Relaxed structures from a DFT study of H2O adsorbed on bare Co(0001)

They can include metastable forms and reference structures, such as a clean host or a free molecule. Learned potentials proposed many of the starting structures, and made any amorphous part.

A slab (Co64H2O, net moment 115.3 μB), relaxed in r2SCAN+rVV10 with the first 32 atoms held:
67
Lattice="9.8533 0 0 -4.9267 8.5332 0 0 0 23" pbc="T T F"
Co 0 1.422 5
Co 2.463 1.422 5
Co 4.927 1.422 5
Co 7.39 1.422 5
Co -1.232 3.555 5
Co 1.232 3.555 5
Co 3.695 3.555 5
Co 6.158 3.555 5
Co -2.463 5.689 5
Co 0 5.689 5
Co 2.463 5.689 5
Co 4.927 5.689 5
Co -3.695 7.822 5
Co -1.232 7.822 5
Co 1.232 7.822 5
Co 3.695 7.822 5
Co 1.232 0.711 7.001
Co 3.695 0.711 7.001
Co 6.158 0.711 7.001
Co 8.622 0.711 7.001
Co 0 2.844 7.001
Co 2.463 2.844 7.001
Co 4.927 2.844 7.001
Co 7.39 2.844 7.001
Co -1.232 4.978 7.001
Co 1.232 4.978 7.001
Co 3.695 4.978 7.001
Co 6.158 4.978 7.001
Co -2.463 7.111 7.001
Co 0 7.111 7.001
Co 2.463 7.111 7.001
Co 4.927 7.111 7.001
Co -0.023 1.435 9.084
Co 2.408 1.436 9.084
Co 4.888 1.448 9.053
Co 7.352 1.446 9.055
Co -1.273 3.578 9.053
Co 1.193 3.583 9.05
Co 3.658 3.577 9.053
Co 6.119 3.578 9.068
Co -2.504 5.709 9.054
Co -0.039 5.712 9.065
Co 2.424 5.711 9.063
Co 4.889 5.711 9.055
Co -1.268 7.842 9.052
Co 1.192 7.844 9.063
Co 3.652 7.842 9.056
Co -3.735 7.862 9.088
Co 3.68 0.731 10.967
Co 6.125 0.73 10.988
Co 8.574 0.732 10.975
Co -0.04 2.881 10.966
Co 2.439 2.878 10.97
Co 4.891 2.862 10.993
Co 7.358 2.864 10.991
Co -1.263 4.996 10.989
Co 1.199 4.995 10.994
Co 3.662 4.995 10.988
Co 6.126 4.997 10.991
Co -2.484 7.115 10.969
Co -0.033 7.13 10.994
Co 2.428 7.129 10.99
Co 4.887 7.117 10.977
Co 1.2 0.73 11.129
O 1.205 0.73 13.302
H 2.084 0.422 13.566
H 1.163 1.659 13.569

A slab (Co64H2O, net moment 115.3 μB), relaxed in r2SCAN+rVV10 with the first 32 atoms held:
67
Lattice="9.8533 0 0 -4.9267 8.5332 0 0 0 23" pbc="T T F"
Co 0 1.422 5
Co 2.463 1.422 5
Co 4.927 1.422 5
Co 7.39 1.422 5
Co -1.232 3.555 5
Co 1.232 3.555 5
Co 3.695 3.555 5
Co 6.158 3.555 5
Co -2.463 5.689 5
Co 0 5.689 5
Co 2.463 5.689 5
Co 4.927 5.689 5
Co -3.695 7.822 5
Co -1.232 7.822 5
Co 1.232 7.822 5
Co 3.695 7.822 5
Co 1.232 0.711 7.001
Co 3.695 0.711 7.001
Co 6.158 0.711 7.001
Co 8.622 0.711 7.001
Co 0 2.844 7.001
Co 2.463 2.844 7.001
Co 4.927 2.844 7.001
Co 7.39 2.844 7.001
Co -1.232 4.978 7.001
Co 1.232 4.978 7.001
Co 3.695 4.978 7.001
Co 6.158 4.978 7.001
Co -2.463 7.111 7.001
Co 0 7.111 7.001
Co 2.463 7.111 7.001
Co 4.927 7.111 7.001
Co 2.427 1.443 9.052
Co 4.885 1.445 9.064
Co 7.346 1.443 9.056
Co -0.041 1.462 9.087
Co -1.257 3.569 9.085
Co 1.175 3.57 9.084
Co 3.655 3.582 9.053
Co 6.119 3.58 9.055
Co -2.506 5.712 9.053
Co -0.04 5.717 9.051
Co 2.426 5.711 9.053
Co 4.886 5.712 9.068
Co -3.737 7.843 9.053
Co -1.272 7.846 9.065
Co 1.191 7.845 9.063
Co 3.656 7.845 9.055
Co 1.21 0.716 10.968
Co 3.661 0.731 10.994
Co 6.123 0.729 10.99
Co 8.582 0.717 10.977
Co 2.447 2.865 10.968
Co 4.892 2.865 10.988
Co 7.342 2.866 10.975
Co -1.272 5.015 10.967
Co 1.207 5.012 10.969
Co 3.658 4.996 10.993
Co 6.126 4.998 10.99
Co -2.496 7.131 10.989
Co -0.034 7.13 10.994
Co 2.429 7.129 10.988
Co 4.894 7.131 10.991
Co -0.033 2.865 11.128
O -0.026 2.87 13.301
H 0.825 2.491 13.563
H 0.012 3.801 13.563

A slab (Co64H2O, net moment 115.3 μB), relaxed in r2SCAN+rVV10 with the first 32 atoms held:
67
Lattice="9.8533 0 0 -4.9267 8.5332 0 0 0 23" pbc="T T F"
Co 0 1.422 5
Co 2.463 1.422 5
Co 4.927 1.422 5
Co 7.39 1.422 5
Co -1.232 3.555 5
Co 1.232 3.555 5
Co 3.695 3.555 5
Co 6.158 3.555 5
Co -2.463 5.689 5
Co 0 5.689 5
Co 2.463 5.689 5
Co 4.927 5.689 5
Co -3.695 7.822 5
Co -1.232 7.822 5
Co 1.232 7.822 5
Co 3.695 7.822 5
Co 1.232 0.711 7.001
Co 3.695 0.711 7.001
Co 6.158 0.711 7.001
Co 8.622 0.711 7.001
Co 0 2.844 7.001
Co 2.463 2.844 7.001
Co 4.927 2.844 7.001
Co 7.39 2.844 7.001
Co -1.232 4.978 7.001
Co 1.232 4.978 7.001
Co 3.695 4.978 7.001
Co 6.158 4.978 7.001
Co -2.463 7.111 7.001
Co 0 7.111 7.001
Co 2.463 7.111 7.001
Co 4.927 7.111 7.001
Co 2.427 1.444 9.054
Co 4.886 1.445 9.064
Co 7.345 1.442 9.051
Co -0.04 1.464 9.084
Co -1.255 3.569 9.082
Co 1.177 3.571 9.089
Co 3.654 3.58 9.056
Co 6.118 3.581 9.053
Co -2.506 5.711 9.054
Co -0.039 5.716 9.053
Co 2.425 5.711 9.055
Co 4.886 5.712 9.069
Co -3.738 7.843 9.053
Co -1.272 7.845 9.063
Co 1.191 7.846 9.064
Co 3.657 7.844 9.053
Co 1.206 0.712 10.967
Co 3.662 0.729 10.991
Co 6.127 0.731 10.992
Co 8.58 0.715 10.97
Co 2.445 2.861 10.976
Co 4.895 2.863 10.988
Co 7.34 2.863 10.967
Co -1.276 5.012 10.967
Co 1.203 5.012 10.977
Co 3.661 4.997 10.99
Co 6.126 4.995 10.993
Co -2.498 7.13 10.989
Co -0.034 7.132 10.991
Co 2.43 7.132 10.988
Co 4.892 7.133 10.994
Co -0.035 2.863 11.129
O -0.029 2.86 13.303
H -0.03 1.929 13.566
H -0.893 3.205 13.566

A slab (Co64H2O, net moment 115.3 μB), relaxed in r2SCAN+rVV10 with the first 32 atoms held:
67
Lattice="9.8533 0 0 -4.9267 8.5332 0 0 0 23" pbc="T T F"
Co 0 1.422 5
Co 2.463 1.422 5
Co 4.927 1.422 5
Co 7.39 1.422 5
Co -1.232 3.555 5
Co 1.232 3.555 5
Co 3.695 3.555 5
Co 6.158 3.555 5
Co -2.463 5.689 5
Co 0 5.689 5
Co 2.463 5.689 5
Co 4.927 5.689 5
Co -3.695 7.822 5
Co -1.232 7.822 5
Co 1.232 7.822 5
Co 3.695 7.822 5
Co 1.232 0.711 7.001
Co 3.695 0.711 7.001
Co 6.158 0.711 7.001
Co 8.622 0.711 7.001
Co 0 2.844 7.001
Co 2.463 2.844 7.001
Co 4.927 2.844 7.001
Co 7.39 2.844 7.001
Co -1.232 4.978 7.001
Co 1.232 4.978 7.001
Co 3.695 4.978 7.001
Co 6.158 4.978 7.001
Co -2.463 7.111 7.001
Co 0 7.111 7.001
Co 2.463 7.111 7.001
Co 4.927 7.111 7.001
Co -0.054 1.436 9.087
Co 2.422 1.447 9.055
Co 4.886 1.447 9.054
Co 7.367 1.435 9.082
Co -1.271 3.584 9.051
Co 1.194 3.578 9.053
Co 3.655 3.578 9.068
Co 6.116 3.578 9.053
Co -2.504 5.712 9.064
Co -0.041 5.712 9.065
Co 2.425 5.709 9.053
Co 4.884 5.711 9.055
Co -3.732 7.843 9.057
Co -1.272 7.845 9.064
Co 1.187 7.842 9.051
Co 3.655 7.862 9.086
Co 1.212 0.732 10.977
Co 3.663 0.731 10.988
Co 6.108 0.731 10.968
Co -0.027 2.882 10.97
Co 2.428 2.865 10.991
Co 4.895 2.862 10.992
Co 7.348 2.878 10.966
Co -1.265 4.996 10.994
Co 1.197 4.997 10.989
Co 3.66 4.998 10.991
Co 6.125 4.995 10.988
Co -2.495 7.129 10.99
Co -0.033 7.13 10.994
Co 2.417 7.114 10.968
Co 4.898 7.116 10.976
Co 8.587 0.73 11.128
O 8.581 0.728 13.302
H 7.767 0.274 13.562
H 8.46 1.65 13.567

A slab (Co64H2O, net moment 103.7 μB), relaxed in rev-vdW-DF2 with the first 32 atoms held:
67
Lattice="9.8918 0 0 -4.9459 8.5665 0 0 0 23.0897" pbc="T T F"
Co 0 1.428 5.019
Co 2.473 1.428 5.019
Co 4.946 1.428 5.019
Co 7.419 1.428 5.019
Co -1.237 3.569 5.019
Co 1.237 3.569 5.019
Co 3.709 3.569 5.019
Co 6.182 3.569 5.019
Co -2.473 5.711 5.019
Co 0 5.711 5.019
Co 2.473 5.711 5.019
Co 4.946 5.711 5.019
Co -3.709 7.853 5.019
Co -1.237 7.853 5.019
Co 1.237 7.853 5.019
Co 3.709 7.853 5.019
Co 1.237 0.714 7.028
Co 3.709 0.714 7.028
Co 6.182 0.714 7.028
Co 8.656 0.714 7.028
Co 0 2.855 7.028
Co 2.473 2.855 7.028
Co 4.946 2.855 7.028
Co 7.419 2.855 7.028
Co -1.237 4.997 7.028
Co 1.237 4.997 7.028
Co 3.709 4.997 7.028
Co 6.182 4.997 7.028
Co -2.473 7.139 7.028
Co 0 7.139 7.028
Co 2.473 7.139 7.028
Co 4.946 7.139 7.028
Co 0.011 1.436 9.084
Co 2.486 1.42 9.061
Co 4.956 1.421 9.069
Co 7.428 1.421 9.065
Co -1.214 3.555 9.086
Co 1.234 3.555 9.083
Co 3.721 3.566 9.064
Co 6.194 3.565 9.067
Co -2.465 5.703 9.065
Co 0.01 5.706 9.061
Co 2.486 5.704 9.064
Co 4.956 5.704 9.07
Co -3.7 7.844 9.063
Co -1.225 7.847 9.07
Co 1.247 7.846 9.069
Co 3.722 7.846 9.066
Co 1.257 0.693 10.996
Co 3.717 0.709 11.019
Co 6.187 0.707 11.014
Co 8.656 0.695 11.002
Co 2.499 2.85 10.996
Co 4.952 2.852 11.015
Co 7.41 2.852 11.004
Co -1.236 5.011 10.997
Co 1.253 5.008 10.995
Co 3.716 4.992 11.015
Co 6.19 4.994 11.016
Co -2.466 7.134 11.015
Co 0.008 7.135 11.018
Co 2.48 7.133 11.014
Co 4.954 7.133 11.014
Co 0.007 2.852 11.113
O 0.02 2.854 13.303
H 0.869 2.433 13.551
H 0.112 3.796 13.553

A slab (Co64H2O, net moment 105.8 μB), relaxed in vdW-DF2 with the first 32 atoms held:
67
Lattice="10.2031 0 0 -5.1016 8.8362 0 0 0 23.8165" pbc="T T F"
Co 0 1.472 5.178
Co 2.55 1.472 5.178
Co 5.102 1.472 5.178
Co 7.652 1.472 5.178
Co -1.276 3.681 5.178
Co 1.276 3.681 5.178
Co 3.826 3.681 5.178
Co 6.377 3.681 5.178
Co -2.55 5.891 5.178
Co 0 5.891 5.178
Co 2.55 5.891 5.178
Co 5.102 5.891 5.178
Co -3.826 8.1 5.178
Co -1.276 8.1 5.178
Co 1.276 8.1 5.178
Co 3.826 8.1 5.178
Co 1.276 0.736 7.25
Co 3.826 0.736 7.25
Co 6.377 0.736 7.25
Co 8.928 0.736 7.25
Co 0 2.945 7.25
Co 2.55 2.945 7.25
Co 5.102 2.945 7.25
Co 7.652 2.945 7.25
Co -1.276 5.155 7.25
Co 1.276 5.155 7.25
Co 3.826 5.155 7.25
Co 6.377 5.155 7.25
Co -2.55 7.363 7.25
Co 0 7.363 7.25
Co 2.55 7.363 7.25
Co 5.102 7.363 7.25
Co 0.013 1.481 9.377
Co 2.566 1.464 9.351
Co 5.115 1.464 9.359
Co 7.664 1.464 9.354
Co -1.249 3.665 9.379
Co 1.274 3.665 9.376
Co 3.84 3.676 9.353
Co 6.391 3.675 9.355
Co -2.54 5.881 9.353
Co 0.013 5.885 9.351
Co 2.567 5.882 9.352
Co 5.115 5.882 9.361
Co -3.815 8.089 9.352
Co -1.262 8.092 9.359
Co 1.288 8.092 9.358
Co 3.841 8.091 9.354
Co 1.299 0.712 11.342
Co 8.931 0.713 11.346
Co 2.581 2.938 11.344
Co 7.644 2.939 11.349
Co -1.272 5.168 11.344
Co 1.295 5.166 11.341
Co 3.837 0.729 11.363
Co 6.385 0.728 11.36
Co 5.11 2.939 11.36
Co 3.835 5.148 11.361
Co 6.387 5.149 11.361
Co -2.541 7.357 11.361
Co 0.011 7.358 11.362
Co 2.561 7.355 11.36
Co 5.113 7.356 11.36
Co 0.011 2.94 11.464
O -0.012 2.934 13.804
H 0.718 2.365 14.108
H 0.217 3.832 14.104

A slab (Co64H2O, net moment 108.4 μB), relaxed in RPBE with the first 32 atoms held:
67
Lattice="10.0524 0 0 -5.0262 8.7056 0 0 0 23.4646" pbc="T T F"
Co 0 1.451 5.101
Co 2.513 1.451 5.101
Co 5.027 1.451 5.101
Co 7.539 1.451 5.101
Co -1.257 3.627 5.101
Co 1.257 3.627 5.101
Co 3.77 3.627 5.101
Co 6.282 3.627 5.101
Co -2.513 5.804 5.101
Co 0 5.804 5.101
Co 2.513 5.804 5.101
Co 5.026 5.804 5.101
Co -3.77 7.98 5.101
Co -1.257 7.98 5.101
Co 1.257 7.98 5.101
Co 3.77 7.98 5.101
Co 1.257 0.725 7.142
Co 3.77 0.725 7.142
Co 6.282 0.725 7.142
Co 8.796 0.725 7.142
Co 0 2.901 7.142
Co 2.513 2.901 7.142
Co 5.027 2.901 7.142
Co 7.539 2.901 7.142
Co -1.257 5.079 7.142
Co 1.257 5.079 7.142
Co 3.77 5.079 7.142
Co 6.282 5.079 7.142
Co -2.513 7.255 7.142
Co 0 7.255 7.142
Co 2.513 7.255 7.142
Co 5.027 7.255 7.142
Co 2.516 1.449 9.218
Co 5.027 1.45 9.225
Co 7.539 1.449 9.221
Co 0.001 1.464 9.243
Co -1.243 3.619 9.244
Co 1.244 3.619 9.241
Co 3.772 3.629 9.219
Co 6.285 3.628 9.221
Co -2.514 5.802 9.219
Co 0.001 5.805 9.217
Co 2.516 5.802 9.219
Co 5.027 5.803 9.226
Co -3.77 7.978 9.219
Co -1.255 7.98 9.225
Co 1.257 7.979 9.224
Co 3.772 7.979 9.22
Co 1.269 0.711 11.178
Co 3.771 0.725 11.197
Co 6.28 0.723 11.193
Co 8.789 0.712 11.183
Co 2.531 2.901 11.177
Co 5.025 2.902 11.193
Co 7.524 2.903 11.184
Co -1.263 5.095 11.177
Co 1.264 5.092 11.178
Co 3.769 5.077 11.194
Co 6.284 5.079 11.194
Co -2.512 7.254 11.194
Co 0 7.254 11.196
Co 2.513 7.252 11.192
Co 5.028 7.253 11.193
Co 0.001 2.902 11.3
O 0.002 2.906 13.683
H 0.901 2.594 13.892
H 0.022 3.859 13.888
